Relaxed structures from a DFT study of an O vacancy near the interface of amorphous Al2O3 on amorphous InGaZn4O7

They can include metastable forms and reference structures, such as a clean host or a free molecule. Learned potentials proposed many of the starting structures, and made any amorphous part.

A reaction's end (Al52Ga11H2In11O154Zn44), relaxed in r2SCAN:
274
Lattice="11 0 0 0 11 0 0 0 25.5228" pbc="T T T"
Al 3.624 1.373 0.018
O 5.525 3.909 0.099
Zn 3.56 4.388 0.078
O 8.58 7.766 0.134
Zn 0.56 1.346 0.288
Al 10.632 4.569 0.327
Zn 2.148 6.997 0.442
Zn 5.05 8.614 0.411
Ga 6.633 0.528 0.479
O 7.087 9.778 0.529
In 7.535 5.767 0.677
Zn 10.466 7.851 0.679
O 3.185 8.841 0.813
Zn 8.609 2.276 1.421
O 2.98 5.609 1.418
O 5.993 7.191 1.368
O 3.958 1.883 1.665
O 10.391 1.522 1.826
O 7.74 3.954 2.023
O 6.872 1.359 2.084
O 10.837 4.448 2.103
O 0.89 7.555 2.115
In 7.746 8.433 2.121
In 5.692 3.188 2.304
Zn 4.459 6.505 2.398
O 8.641 6.541 2.461
Zn 1.36 5.615 2.621
Zn 2.373 8.897 2.723
Zn 10.756 10.867 2.825
O 9.572 9.308 2.947
O 1.7 10.697 2.886
Ga 3.061 0.959 3.044
Zn 0.321 2.75 3.179
O 4.871 4.87 3.329
In 8.939 4.801 3.619
Zn 10.56 7.702 3.619
O 3.822 7.9 3.63
O 6.977 9.584 3.639
Zn 6.355 0.611 3.833
O 2.166 2.437 3.776
O 4.432 10.972 3.772
O 5.494 2.479 4.402
Zn 5.267 8.988 4.45
O 1.953 5.466 4.473
Ga 8.679 10.007 4.614
O 10.183 3.34 4.697
In 3.417 3.837 4.727
O 10.314 0.147 4.789
Zn 5.752 5.78 4.833
O 1.002 8.415 4.855
O 9.957 6.326 4.992
Zn 2.648 7.268 5.11
O 7.7 0.441 5.34
O 7.576 5.027 5.26
Zn 1.016 10.349 5.363
Zn 4.376 0.64 5.635
O 6.393 7.42 5.555
In 0.363 4.808 5.779
O 8.965 8.661 5.845
Zn 9.467 1.616 5.873
Ga 8.17 6.868 5.899
O 2.53 0.311 6.145
O 4.698 4.683 6.104
In 6.496 3.272 6.179
O 5.051 9.807 6.215
In 10.817 7.98 6.628
O 1.921 3.603 6.656
O 3.339 7.736 6.843
Zn 6.674 10.825 6.903
Zn 1.576 1.689 6.998
O 5.466 1.49 7.055
O 8.245 2.48 7.142
Zn 5.425 8.16 7.225
Zn 3.007 9.659 7.322
O 0.637 6.201 7.44
O 0.873 9.574 7.41
O 10.766 1.507 7.574
O 8.757 6.854 7.73
Zn 4.726 5.14 7.981
O 6.288 4.047 8.238
Zn 2.408 6.831 8.235
O 6.796 9.632 8.419
Zn 9.745 2.898 8.504
Ga 2.028 3.866 8.516
O 5.637 6.779 8.547
Zn 4.279 1.219 8.555
Zn 0.104 10.871 8.615
Zn 7.035 2.334 8.76
Zn 7.342 5.638 8.826
O 2.636 2.167 8.943
Zn 10.289 5.735 8.904
O 3.918 10.335 8.937
In 8.396 8.509 9.095
O 3.169 5.145 9.16
O 0.448 4.025 9.416
O 8.838 4.491 9.352
O 9.573 10.143 9.694
O 5.728 1.411 9.937
O 2.433 7.744 9.884
O 8.615 2.053 10.073
Zn 5.743 10.244 10.055
O 10.486 7.152 10.236
O 1.207 10.991 10.254
O 7.566 7.114 10.425
Zn 5.566 7.317 10.392
In 2.894 9.644 10.671
Ga 8.599 0.375 10.798
In 2.177 1.73 10.98
Ga 1.121 7.279 11.041
Ga 8.465 3.703 11.077
Zn 3.513 5.142 11.171
Zn 0.433 4.431 11.347
O 4.804 8.871 11.271
Ga 5.463 2.483 11.377
O 6.652 3.91 11.386
Zn 10.84 10.005 11.368
O 7.203 10.393 11.358
O 3.782 3.233 11.667
Zn 9.032 6.958 11.682
O 9.633 4.973 11.846
O 3.482 0.343 11.851
O 4.966 6.158 11.946
O 1.734 5.789 12.063
O 1.203 8.819 12.054
O 9.79 0.393 12.208
O 0.752 2.696 12.168
O 9.385 8.595 12.702
Zn 6.496 5.331 12.761
O 8.504 2.671 12.891
Zn 4.743 7.85 12.966
Zn 7.773 9.594 13.003
O 5.669 1.626 13.129
Ga 10.215 1.975 13.089
Al 4.144 0.561 13.438
O 7.989 6.182 13.694
Zn 0.03 8.573 13.668
Zn 9.677 5.29 13.779
Zn 4.284 3.326 13.872
O 3.026 7.537 13.893
Al 2.019 6.086 13.964
Ga 7.118 2.467 14.067
Zn 1.596 2.728 14.134
O 6.286 8.243 14.199
O 3.234 1.7 14.341
O 6.167 4.088 14.348
O 2.73 4.468 14.27
O 0.266 6.667 14.273
O 4.227 9.996 14.34
O 0.241 1.298 14.408
O 10.569 3.78 14.414
O 7.18 10.574 14.607
Al 2.866 8.936 14.927
O 1.239 9.627 14.85
Al 7.572 7.289 15.004
Al 5.767 9.704 15.271
Al 0.388 0.033 15.516
O 7.768 1.898 15.73
O 9.05 7.834 15.823
Al 8.109 0.195 15.917
O 9.712 10.471 15.863
Al 10.748 3.784 16.125
Al 5.879 4.714 16.075
O 4.412 5.723 16.053
O 1.889 6.041 16.08
Al 0.239 6.687 16.078
O 4.565 3.264 16.172
Al 2.997 4.431 16.15
O 1.49 3.277 16.286
O 6.993 6.343 16.414
O 5.281 0.125 16.561
O 3.211 8.451 16.591
O 10.099 5.441 16.652
O 6.351 8.885 16.759
Al 9.779 9.011 16.829
Al 4.769 1.754 17.042
O 0.87 0.521 17.066
O 7.345 4.11 17.051
O 0.341 8.196 17.075
O 9.829 2.85 17.236
Al 3.478 6.505 17.391
Al 1.586 1.991 17.515
Al 7.917 2.473 17.507
Al 8.438 5.44 17.458
O 7.709 0.068 17.679
Al 1.942 8.676 17.798
O 3.243 1.503 17.94
Al 6.43 7.5 17.902
O 3.086 4.73 17.964
Al 6.049 10.266 17.991
O 6.097 2.264 18.181
O 5.005 6.598 18.481
O 9.457 9.46 18.513
O 2.395 7.221 18.64
O 7.831 6.646 18.784
O 1.055 2.934 18.922
O 2.144 10.015 18.884
O 8.756 1.902 19.096
Al 10.157 3.066 19.075
O 9.111 4.569 19.086
H 9.848 6.765 19.136
O 6.016 8.846 19.139
Al 8.883 0.142 19.178
Al 3.264 0.333 19.28
O 5.02 0.102 19.363
H 10.565 6.641 19.386
Al 2.438 4.167 19.474
Al 5.595 2.993 19.671
Al 10.021 8.497 19.81
O 6.303 4.605 20.042
O 3.834 3.053 20.108
O 1.041 5.314 20.067
Al 7.93 5.365 20.092
Al 5.085 5.911 20.094
O 0.667 8.358 20.23
O 10.581 0.122 20.305
Al 2.049 6.943 20.36
Al 1.146 10.093 20.484
O 7.703 10.824 20.486
O 3.475 5.557 20.638
Al 5.018 8.618 20.587
O 2.374 0.385 20.834
Al 6.056 0.317 20.903
O 10.491 2.998 20.92
O 3.28 8.315 20.999
O 5.834 2.047 21.137
O 5.793 7.102 21.212
O 9.051 8.749 21.185
Al 0.509 4.341 21.429
Al 10.717 1.399 21.661
O 8.551 5.751 21.735
O 5.267 9.939 21.686
Al 4.189 2.607 21.854
O 2.118 3.758 22.039
Al 8.392 10.426 22.099
O 1.802 6.637 22.157
Al 8.941 7.413 22.304
O 0.855 10.035 22.41
O 9.197 1.071 22.453
Al 3.217 5.313 22.542
Al 2.303 0.306 22.646
O 3.925 1.12 22.767
O 4.666 4.077 22.767
Al 2.931 8.059 22.792
O 6.84 0.277 22.931
O 1.026 1.607 22.917
O 10.693 4.861 22.917
Al 5.897 7.206 23.124
O 7.533 7.929 23.086
O 7.556 3.409 23.201
O 4.152 6.799 23.206
O 10.433 7.539 23.201
Al 8.874 4.68 23.276
Al 5.03 10.52 23.408
Al 7.881 1.666 23.461
O 3.211 9.822 23.488
Al 10.751 9.267 23.618
Al 0.778 6.347 23.674
O 9.043 9.813 23.669
Al 1.617 3.248 23.792
Al 6.016 4.181 23.939
O 6.633 5.804 24.029
O 2.202 5.077 24.086
O 5.674 8.861 24.122
O 1.852 7.896 24.241
Al 7.711 8.911 24.575
O 3.041 2.761 24.714
O 9.032 4.742 25.05
O 5.037 0.412 25.053
O 0.364 3.153 25.085
Al 2.125 9.583 25.096
O 7.967 1.527 25.188
O 0.294 9.54 25.277
O 2.168 0.364 25.378
O 0.267 6.156 25.41

A reaction's end (Al52Ga11H2In11O154Zn44), relaxed in r2SCAN:
274
Lattice="11 0 0 0 11 0 0 0 25.5228" pbc="T T T"
O 2.171 0.312 0.015
Al 3.615 1.341 0.052
Zn 3.566 4.353 0.078
Zn 0.562 1.353 0.205
O 5.504 3.84 0.155
Zn 2.291 6.852 0.212
O 8.592 7.768 0.156
Al 10.638 4.599 0.321
Zn 5.082 8.614 0.341
Ga 6.648 0.5 0.47
O 7.064 9.743 0.508
Zn 10.521 7.883 0.596
In 7.551 5.825 0.658
O 3.199 8.773 0.769
Zn 8.619 2.28 1.391
O 2.987 5.602 1.43
O 5.993 7.209 1.398
O 3.96 1.857 1.708
O 10.427 1.548 1.824
O 7.771 3.957 2.041
O 6.883 1.34 2.09
O 10.838 4.479 2.111
O 0.836 7.587 2.146
In 7.751 8.466 2.087
In 5.718 3.179 2.273
Zn 4.457 6.522 2.382
O 8.62 6.575 2.528
Zn 1.348 5.705 2.569
Zn 2.361 8.859 2.612
Zn 10.748 10.885 2.791
O 9.555 9.354 2.935
O 1.692 10.65 3.033
Ga 3.056 0.938 3.061
Zn 0.334 2.782 3.151
O 4.874 4.872 3.306
In 8.946 4.813 3.619
Zn 10.499 7.71 3.614
O 3.801 7.905 3.625
O 6.958 9.588 3.623
Zn 6.319 0.623 3.842
O 2.164 2.428 3.795
O 4.414 10.983 3.836
O 5.527 2.513 4.368
O 1.961 5.461 4.435
Zn 5.286 8.943 4.44
Ga 8.655 10.02 4.579
O 10.213 3.364 4.693
In 3.432 3.84 4.665
O 10.299 0.16 4.78
Zn 5.753 5.738 4.82
O 0.935 8.368 4.906
O 9.96 6.287 5.012
Zn 2.618 7.299 5.089
Zn 1.022 10.313 5.244
O 7.687 0.438 5.342
O 7.577 5.008 5.268
O 6.362 7.374 5.558
Zn 4.316 0.496 5.72
In 0.391 4.82 5.743
O 8.947 8.623 5.743
Zn 9.46 1.573 5.907
Ga 8.139 6.859 5.899
O 4.664 4.652 6.089
O 2.46 0.227 6.191
In 6.476 3.231 6.174
O 5.127 9.754 6.201
O 1.859 3.581 6.651
In 10.742 7.945 6.655
O 3.288 7.74 6.84
Zn 6.687 10.805 6.919
O 5.424 1.459 7.033
Zn 1.563 1.652 7.03
O 8.231 2.464 7.137
Zn 5.374 8.157 7.25
O 0.606 6.154 7.425
Zn 2.815 9.595 7.445
O 0.77 9.517 7.474
O 10.742 1.494 7.585
O 8.791 6.922 7.716
Zn 4.718 5.12 7.973
O 6.287 4.043 8.202
Zn 2.381 6.787 8.223
O 6.808 9.635 8.449
Zn 9.74 2.873 8.54
Ga 2.013 3.837 8.517
O 5.633 6.763 8.536
Zn 4.277 1.181 8.58
Zn 0.076 10.869 8.659
Zn 7.034 2.351 8.785
O 2.602 2.12 8.881
Zn 7.332 5.631 8.855
O 3.884 10.298 8.923
Zn 10.288 5.718 8.953
O 3.153 5.13 9.119
In 8.395 8.518 9.181
O 8.826 4.481 9.333
O 0.437 4.009 9.419
O 9.553 10.161 9.716
O 2.388 7.748 9.837
O 5.731 1.403 9.933
O 8.598 2.054 10.071
Zn 5.745 10.239 10.095
O 10.455 7.168 10.228
O 1.205 10.987 10.265
O 7.563 7.075 10.425
Zn 5.554 7.282 10.399
In 2.884 9.617 10.702
Ga 8.593 0.392 10.845
In 2.185 1.714 10.984
Ga 1.102 7.276 11.036
Ga 8.457 3.697 11.105
Zn 3.5 5.129 11.22
O 6.633 3.934 11.342
O 4.807 8.847 11.252
Ga 5.443 2.5 11.377
Zn 0.447 4.409 11.386
Zn 10.829 10.011 11.433
O 7.217 10.368 11.381
O 3.739 3.207 11.491
Zn 9.012 6.958 11.742
O 3.538 0.332 11.807
O 9.64 4.965 11.834
O 1.739 5.787 12.028
O 4.973 6.153 11.952
O 1.223 8.814 12.031
O 9.811 0.442 12.209
O 0.766 2.678 12.172
O 9.436 8.648 12.653
Zn 6.498 5.318 12.787
O 8.477 2.656 12.852
Zn 4.795 7.861 12.998
O 5.667 1.67 13.121
Ga 10.212 2.017 13.146
Zn 7.798 9.601 13.062
Al 4.171 0.545 13.412
O 8.023 6.229 13.64
Zn 0.052 8.584 13.706
Zn 9.71 5.311 13.797
O 3.057 7.545 13.869
Al 2.05 6.09 14.017
Ga 7.149 2.457 14.101
Zn 4.35 3.28 14.065
Zn 1.607 2.682 14.168
O 2.766 4.449 14.231
O 0.275 6.657 14.219
O 6.367 8.292 14.182
O 3.236 1.671 14.289
O 4.289 9.99 14.31
O 0.214 1.272 14.442
O 10.521 3.726 14.378
O 6.232 4.105 14.373
O 7.219 10.642 14.621
O 1.313 9.694 14.738
Al 2.903 8.95 14.913
Al 7.641 7.313 15.011
Al 5.815 9.752 15.296
Al 0.378 10.98 15.541
O 7.827 1.92 15.737
O 9.161 7.81 15.776
O 9.728 10.387 15.929
Al 8.178 0.202 15.964
O 4.431 5.716 16.038
O 1.888 6.048 16.002
O 4.58 3.254 16.146
Al 10.735 3.765 16.103
Al 2.998 4.447 16.145
Al 5.956 4.777 16.11
Al 0.21 6.729 16.055
O 1.494 3.284 16.25
O 6.998 6.393 16.388
O 5.291 0.143 16.562
O 10.116 5.412 16.567
O 3.277 8.461 16.567
O 6.451 8.932 16.763
O 0.479 8.316 16.874
O 0.919 0.529 17.043
Al 9.802 8.912 16.997
Al 4.784 1.769 17.076
O 7.419 4.172 17.075
O 9.865 2.836 17.254
Al 3.497 6.523 17.382
Al 1.583 2.01 17.513
Al 7.939 2.507 17.538
Al 8.535 5.517 17.558
O 7.715 0.164 17.705
Al 1.978 8.706 17.765
O 3.247 1.54 17.939
O 3.089 4.742 17.936
Al 6.415 7.521 17.906
Al 6.09 10.314 18.007
O 6.097 2.329 18.182
H 9.857 7.329 18.294
O 4.983 6.621 18.463
O 2.389 7.232 18.596
O 9.525 9.611 18.602
O 7.665 6.595 18.833
O 1.071 2.957 18.918
O 2.162 10.038 18.855
O 8.754 1.982 19.139
Al 10.184 3.111 19.095
O 9.176 4.636 19.107
O 5.973 8.882 19.122
Al 8.939 0.209 19.233
O 5.027 0.163 19.347
Al 3.259 0.355 19.272
Al 2.459 4.195 19.466
Al 5.602 3.022 19.696
Al 9.907 8.248 19.722
O 3.828 3.059 20.122
O 6.314 4.609 20.071
O 1.091 5.312 20.05
Al 7.972 5.385 20.142
Al 5.117 5.931 20.078
O 0.628 8.379 20.157
O 10.618 0.29 20.309
Al 1.942 6.997 20.303
Al 1.051 10.115 20.411
O 7.688 10.918 20.491
O 3.518 5.553 20.645
H 9.662 6.81 20.553
Al 4.988 8.642 20.576
O 2.356 0.387 20.811
Al 6.046 0.352 20.886
O 10.508 3.069 20.953
O 3.256 8.329 20.973
O 5.822 2.072 21.168
O 5.787 7.144 21.204
O 9.145 8.979 21.237
Al 0.526 4.411 21.428
Al 10.719 1.469 21.68
O 5.24 9.979 21.666
Al 4.187 2.623 21.865
O 8.357 5.618 21.882
O 2.115 3.784 22.085
O 1.788 6.629 22.135
Al 9.001 7.388 22.069
Al 8.427 10.447 22.069
O 0.853 10.044 22.394
O 9.2 1.116 22.48
Al 3.23 5.343 22.519
Al 2.291 0.295 22.59
Al 2.919 8.074 22.738
O 3.898 1.139 22.79
O 4.651 4.074 22.83
O 10.699 4.891 22.939
O 6.814 0.298 22.965
O 1.03 1.608 22.966
O 7.618 7.84 23.044
Al 5.934 7.206 23.09
O 4.154 6.839 23.193
O 10.396 7.553 23.183
O 7.527 3.397 23.323
Al 8.873 4.662 23.295
Al 5.043 10.552 23.387
Al 7.871 1.655 23.486
Al 10.692 9.288 23.542
O 3.211 9.838 23.499
Al 0.724 6.386 23.622
O 9.008 9.878 23.715
Al 1.618 3.259 23.793
Al 6.002 4.184 23.989
O 2.244 5.115 24.125
O 5.737 8.863 24.071
O 6.511 5.839 24.186
O 1.842 7.905 24.197
Al 7.733 8.874 24.505
O 2.981 2.728 24.787
O 5.032 0.396 25.082
O 0.348 3.174 25.092
O 9.031 4.761 25.083
Al 2.118 9.563 25.061
O 8.003 1.492 25.221
O 0.284 9.546 25.223
O 0.295 6.173 25.406

A reaction's end (Al52Ga11H2In11O154Zn44), relaxed in r2SCAN:
274
Lattice="11 0 0 0 11 0 0 0 25.5228" pbc="T T T"
Al 3.624 1.373 0.02
O 5.522 3.899 0.1
Zn 3.56 4.387 0.078
O 8.582 7.768 0.136
Zn 0.561 1.346 0.287
Al 10.632 4.57 0.326
Zn 2.15 6.996 0.44
Zn 5.051 8.615 0.411
Ga 6.633 0.529 0.479
O 7.088 9.779 0.53
In 7.537 5.771 0.675
Zn 10.467 7.851 0.679
O 3.186 8.84 0.813
Zn 8.61 2.277 1.42
O 2.982 5.609 1.418
O 5.994 7.193 1.369
O 3.958 1.882 1.667
O 10.392 1.522 1.826
O 7.74 3.957 2.021
O 6.873 1.36 2.085
O 10.837 4.448 2.102
O 0.891 7.554 2.115
In 7.747 8.434 2.122
In 5.693 3.188 2.303
Zn 4.46 6.505 2.398
O 8.643 6.542 2.462
Zn 1.361 5.615 2.62
Zn 2.373 8.896 2.723
Zn 10.755 10.868 2.825
O 9.572 9.309 2.949
O 1.7 10.695 2.896
Ga 3.062 0.959 3.046
Zn 0.321 2.751 3.179
O 4.872 4.87 3.329
In 8.939 4.801 3.618
Zn 10.56 7.7 3.618
O 3.823 7.899 3.63
O 6.978 9.584 3.641
Zn 6.357 0.61 3.832
O 2.166 2.437 3.776
O 4.434 10.971 3.772
O 5.495 2.479 4.403
O 1.953 5.466 4.472
Zn 5.267 8.989 4.45
Ga 8.68 10.007 4.616
O 10.183 3.341 4.696
In 3.417 3.838 4.727
O 10.315 0.148 4.79
Zn 5.752 5.78 4.833
O 1.003 8.415 4.854
O 9.957 6.327 4.992
Zn 2.649 7.268 5.11
O 7.701 0.441 5.342
O 7.576 5.027 5.26
Zn 1.022 10.35 5.355
Zn 4.378 0.642 5.634
O 6.394 7.421 5.556
In 0.363 4.809 5.779
O 8.966 8.662 5.848
Zn 9.467 1.616 5.874
Ga 8.171 6.868 5.9
O 2.531 0.313 6.143
O 4.698 4.683 6.104
In 6.497 3.272 6.179
O 5.049 9.807 6.216
In 10.819 7.983 6.628
O 1.921 3.603 6.656
O 3.34 7.735 6.843
Zn 6.673 10.824 6.904
Zn 1.575 1.689 6.996
O 5.467 1.49 7.056
O 8.245 2.482 7.142
Zn 5.426 8.16 7.226
Zn 3.009 9.659 7.32
O 0.636 6.202 7.44
O 0.877 9.575 7.408
O 10.767 1.507 7.575
O 8.755 6.852 7.731
Zn 4.725 5.139 7.981
O 6.288 4.047 8.238
Zn 2.409 6.831 8.234
O 6.795 9.629 8.418
Zn 9.746 2.898 8.505
Ga 2.028 3.866 8.516
O 5.636 6.779 8.547
Zn 4.28 1.22 8.555
Zn 0.106 10.871 8.614
Zn 7.036 2.334 8.76
Zn 7.341 5.637 8.827
O 2.636 2.166 8.943
Zn 10.288 5.736 8.903
O 3.918 10.335 8.936
In 8.396 8.508 9.095
O 3.169 5.144 9.16
O 0.447 4.026 9.416
O 8.837 4.49 9.353
O 9.573 10.142 9.691
O 5.728 1.411 9.937
O 2.432 7.743 9.883
O 8.615 2.052 10.073
Zn 5.742 10.243 10.054
O 10.485 7.152 10.235
O 1.207 10.991 10.254
O 7.566 7.113 10.425
Zn 5.566 7.316 10.393
In 2.893 9.643 10.671
Ga 8.599 0.374 10.797
In 2.177 1.73 10.979
Ga 1.12 7.278 11.04
Ga 8.465 3.703 11.078
Zn 3.512 5.141 11.171
Zn 0.432 4.431 11.346
O 4.803 8.87 11.27
Ga 5.463 2.482 11.377
O 6.652 3.909 11.386
Zn 10.839 10.004 11.367
O 7.203 10.39 11.356
O 3.782 3.233 11.666
Zn 9.032 6.957 11.682
O 3.483 0.343 11.85
O 9.632 4.974 11.847
O 4.966 6.157 11.946
O 1.733 5.788 12.063
O 1.203 8.818 12.053
O 9.79 0.391 12.207
O 0.751 2.695 12.167
O 9.385 8.595 12.701
Zn 6.496 5.332 12.761
O 8.504 2.671 12.892
Zn 4.742 7.85 12.966
Zn 7.771 9.591 13.003
O 5.669 1.626 13.129
Ga 10.214 1.973 13.087
Al 4.143 0.561 13.437
O 7.989 6.182 13.694
Zn 0.029 8.573 13.668
Zn 9.676 5.29 13.78
Zn 4.283 3.326 13.872
O 3.026 7.538 13.893
Al 2.018 6.086 13.964
Ga 7.118 2.467 14.068
Zn 1.594 2.73 14.133
O 6.286 8.243 14.198
O 3.232 1.7 14.338
O 6.168 4.088 14.347
O 2.73 4.468 14.269
O 0.266 6.668 14.273
O 4.227 9.996 14.339
O 0.24 1.298 14.408
O 10.573 3.783 14.414
O 7.179 10.574 14.606
O 1.238 9.628 14.849
Al 2.865 8.937 14.926
Al 7.571 7.289 15.004
Al 5.766 9.704 15.271
Al 0.387 0.033 15.515
O 7.767 1.898 15.73
O 9.048 7.836 15.823
Al 8.108 0.194 15.916
O 9.712 10.472 15.864
Al 10.749 3.786 16.124
Al 2.997 4.432 16.149
Al 5.879 4.714 16.074
O 4.413 5.723 16.053
O 1.89 6.041 16.08
Al 0.24 6.687 16.079
O 4.566 3.263 16.171
O 1.491 3.278 16.285
O 6.992 6.343 16.413
O 5.281 0.125 16.561
O 3.21 8.452 16.591
O 10.098 5.442 16.652
O 6.349 8.885 16.759
Al 9.779 9.011 16.829
Al 4.77 1.755 17.042
O 0.871 0.52 17.064
O 7.345 4.11 17.051
O 0.341 8.197 17.074
O 9.829 2.851 17.235
Al 3.479 6.505 17.392
Al 1.587 1.991 17.514
Al 7.918 2.474 17.506
Al 8.438 5.44 17.458
O 7.707 0.068 17.678
Al 1.942 8.676 17.798
O 3.244 1.504 17.939
Al 6.429 7.5 17.902
O 3.087 4.73 17.962
Al 6.048 10.265 17.99
O 6.097 2.264 18.181
O 5.005 6.598 18.481
O 9.456 9.462 18.513
O 2.394 7.221 18.64
O 7.829 6.644 18.784
O 1.056 2.933 18.92
O 2.144 10.015 18.884
O 8.757 1.901 19.094
Al 10.159 3.066 19.074
O 9.112 4.568 19.086
H 9.837 6.777 19.133
O 6.016 8.846 19.139
Al 8.88 0.142 19.176
Al 3.264 0.334 19.279
O 5.02 0.102 19.362
H 10.555 6.657 19.38
Al 2.439 4.166 19.471
Al 5.595 2.993 19.672
Al 10.023 8.508 19.815
O 6.304 4.604 20.043
O 3.833 3.053 20.107
O 1.045 5.31 20.067
Al 7.931 5.364 20.093
Al 5.087 5.912 20.095
O 0.668 8.358 20.232
O 10.58 0.116 20.307
Al 2.05 6.941 20.36
Al 1.15 10.091 20.486
O 7.702 10.826 20.487
O 3.477 5.558 20.639
Al 5.019 8.618 20.588
O 2.375 0.386 20.834
Al 6.055 0.318 20.901
O 10.493 2.995 20.919
O 3.28 8.315 20.999
O 5.832 2.047 21.138
O 5.793 7.103 21.214
O 9.046 8.749 21.188
Al 0.513 4.337 21.428
Al 10.717 1.395 21.662
O 8.552 5.749 21.737
O 5.267 9.941 21.686
Al 4.186 2.608 21.854
O 2.122 3.753 22.04
Al 8.391 10.427 22.1
O 1.802 6.636 22.157
Al 8.941 7.411 22.305
O 0.857 10.034 22.411
O 9.196 1.071 22.454
Al 3.218 5.314 22.542
Al 2.304 0.306 22.647
O 3.925 1.121 22.768
O 4.667 4.078 22.768
Al 2.93 8.06 22.791
O 6.84 0.276 22.934
O 1.025 1.606 22.919
O 10.698 4.857 22.915
Al 5.896 7.205 23.127
O 7.533 7.923 23.092
O 7.557 3.409 23.201
O 4.151 6.801 23.207
O 10.433 7.537 23.199
Al 8.881 4.675 23.272
Al 5.031 10.521 23.409
Al 7.88 1.666 23.462
O 3.211 9.823 23.49
Al 10.751 9.265 23.617
Al 0.779 6.346 23.673
O 9.043 9.813 23.669
Al 1.616 3.247 23.793
Al 6.015 4.179 23.941
O 6.623 5.805 24.04
O 2.203 5.077 24.086
O 5.675 8.862 24.122
O 1.851 7.896 24.24
Al 7.711 8.911 24.576
O 3.038 2.76 24.716
O 9.033 4.745 25.046
O 5.037 0.412 25.054
O 0.362 3.153 25.085
Al 2.125 9.583 25.096
O 7.968 1.528 25.188
O 0.294 9.541 25.277
O 2.169 0.363 25.384
O 0.268 6.156 25.409
